Relaxed structures: Cmce Ba5Sb4(001) on P4/nmm BaHBr(001)

1 cell of Ba5Sb4(001) on 4 of BaHBr(001), with [010] along [100]; the film is strained by +1.5% and −0.3% in the plane and −0.2% along its normal. The learned potential PET-MAD placed the film on the substrate, for up to three pairs of terminations. DFT then relaxed up to 6 Å on each side of the interface, with the rest of the substrate held and the rest of the film rigid, and the same atoms of each slab alone.

The interface (49 Ba, 24 Br, 24 H and 20 Sb atoms), relaxed in r2SCAN+rVV10:
117
Lattice="-9.0355 0 0 -4.5178 -9.0355 0 0 0 56" pbc="T T F"
Br -11.295 -9.033 6.508
Br -6.777 -9.033 6.508
Br -6.777 -4.516 6.508
Br -2.26 -4.516 6.508
Ba -9.035 -6.775 7.681
Ba -4.517 -6.775 7.681
Ba -9.035 -2.257 7.681
Ba -4.517 -2.257 7.681
H -11.3 -6.778 9.093
H -6.782 -6.778 9.093
H -9.035 -4.518 9.092
H -4.518 -4.518 9.092
H -6.782 -2.26 9.093
H -2.264 -2.26 9.093
H -4.518 0 9.092
H 0 0 9.092
Ba -11.299 -9.033 10.51
Ba -6.781 -9.033 10.51
Ba -6.781 -4.515 10.51
Ba -2.264 -4.515 10.51
Br -9.036 -6.777 11.596
Br -4.518 -6.777 11.596
Br -9.036 -2.259 11.596
Br -4.518 -2.259 11.596
Br -6.777 -4.518 13.886
Br -2.259 -4.518 13.886
Br -6.777 0 13.886
Br -2.259 0 13.886
Ba -9.036 -6.777 14.983
Ba -4.518 -6.777 14.983
Ba -9.036 -2.259 14.983
Ba -4.518 -2.259 14.983
H -11.294 -6.777 16.41
H -6.777 -6.777 16.41
H -9.036 -4.518 16.41
H -4.518 -4.518 16.41
H -6.777 -2.259 16.41
H -2.259 -2.259 16.41
H -4.518 0 16.41
H 0 0 16.41
Ba -6.777 -4.518 17.838
Ba -2.259 -4.518 17.838
Ba -6.777 0 17.838
Ba -2.259 0 17.838
Br -9.036 -6.777 18.934
Br -4.518 -6.777 18.934
Br -9.036 -2.259 18.934
Br -4.518 -2.259 18.934
Br -6.777 -4.518 21.225
Br -2.259 -4.518 21.225
Br -6.777 0 21.225
Br -2.259 0 21.225
Ba -9.041 -6.757 22.337
Ba -4.518 -6.8 22.336
Ba -9.037 -2.262 22.28
Ba -4.524 -2.262 22.297
H -6.779 -6.83 23.726
H -11.3 -6.73 23.731
H -4.492 -4.514 23.735
H -6.791 -2.263 23.696
H -4.496 -0.012 23.731
H -9.067 -4.45 23.768
H -2.252 -2.264 23.79
H -9.065 -0.074 23.766
Ba -11.268 -9.026 25.127
Ba -6.748 -4.538 25.116
Ba -2.307 -4.464 25.2
Ba -2.305 -0.059 25.181
Br -4.516 -6.85 26.122
Br -9.031 -6.725 26.094
Br -4.683 -2.266 26.258
Br -8.759 -2.27 26.507
Ba -4.862 -8.611 28.916
Ba -9.383 -5.113 28.93
Sb -2.623 -2.344 29.27
Ba -6.109 -2.344 29.684
Sb -10.866 -7.926 29.97
Sb -6.352 -5.802 29.979
Sb -9.538 -2.344 31.195
Ba -7.858 -8.737 31.594
Ba -3.344 -4.992 31.597
Ba -12.192 -8.804 33.101
Ba -7.673 -4.925 33.106
Sb -5.139 -2.348 33.522
Sb -6.145 -7.795 34.563
Sb -10.664 -5.935 34.558
Ba -1.629 -2.347 34.559
Sb -7.154 -2.343 35.597
Ba -9.126 -8.741 36.065
Ba -4.609 -4.988 36.065
Ba -4.605 -8.742 37.597
Ba -9.123 -4.991 37.592
Sb -2.631 -2.348 38.065
Sb -10.661 -7.792 39.099
Sb -6.142 -5.94 39.105
Ba -6.142 -2.349 39.103
Sb -9.652 -2.351 40.14
Ba -7.682 -8.74 40.606
Ba -3.16 -4.992 40.607
Ba -12.202 -8.739 42.14
Ba -7.68 -4.991 42.146
Sb -5.139 -2.348 42.609
Sb -10.664 -5.935 43.645
Ba -1.629 -2.347 43.645
Sb -6.145 -7.795 43.65
Sb -7.154 -2.343 44.684
Ba -9.113 -8.78 45.107
Ba -4.595 -4.95 45.107
Ba -4.492 -8.744 46.63
Ba -9.013 -4.988 46.625
Sb -2.746 -2.343 47.048
Sb -10.47 -7.873 48.205
Sb -5.955 -5.847 48.213
Ba -6.257 -2.342 48.23
Sb -9.731 -2.347 49.066
Ba -7.434 -8.589 49.445
Ba -2.92 -5.13 49.45

The strained slab of Cmce Ba5Sb4(001) alone (25 Ba and 20 Sb atoms), relaxed in r2SCAN+rVV10:
45
Lattice="-9.0355 0 0 -4.5178 -9.0355 0 0 0 34.56" pbc="T T F"
Ba -4.891 -8.611 6.947
Ba -9.408 -5.135 6.944
Sb -2.576 -2.354 7.391
Sb -10.876 -7.896 8.148
Sb -6.361 -5.851 8.148
Ba -6.066 -2.357 8.116
Sb -9.518 -2.358 9.341
Ba -7.822 -8.737 9.742
Ba -3.302 -5.013 9.741
Ba -12.218 -8.791 11.271
Ba -7.699 -4.962 11.27
Sb -5.153 -2.361 11.698
Sb -6.159 -7.808 12.739
Sb -10.678 -5.947 12.734
Ba -1.643 -2.36 12.735
Sb -7.168 -2.356 13.773
Ba -9.139 -8.754 14.241
Ba -4.622 -5.001 14.24
Ba -4.619 -8.755 15.773
Ba -9.136 -5.004 15.767
Sb -2.645 -2.361 16.241
Sb -10.675 -7.805 17.275
Sb -6.156 -5.953 17.281
Ba -6.155 -2.362 17.279
Sb -9.665 -2.364 18.316
Ba -7.695 -8.753 18.782
Ba -3.174 -5.005 18.783
Ba -12.215 -8.751 20.316
Ba -7.694 -5.004 20.322
Sb -5.153 -2.361 20.785
Sb -6.159 -7.808 21.826
Sb -10.678 -5.947 21.821
Ba -1.643 -2.36 21.821
Sb -7.168 -2.356 22.86
Ba -9.127 -8.793 23.283
Ba -4.609 -4.963 23.283
Ba -4.506 -8.757 24.806
Ba -9.027 -5.001 24.801
Sb -2.76 -2.356 25.224
Sb -10.484 -7.885 26.381
Sb -5.968 -5.86 26.389
Ba -6.27 -2.355 26.406
Sb -9.744 -2.36 27.241
Ba -7.448 -8.602 27.621
Ba -2.933 -5.143 27.625
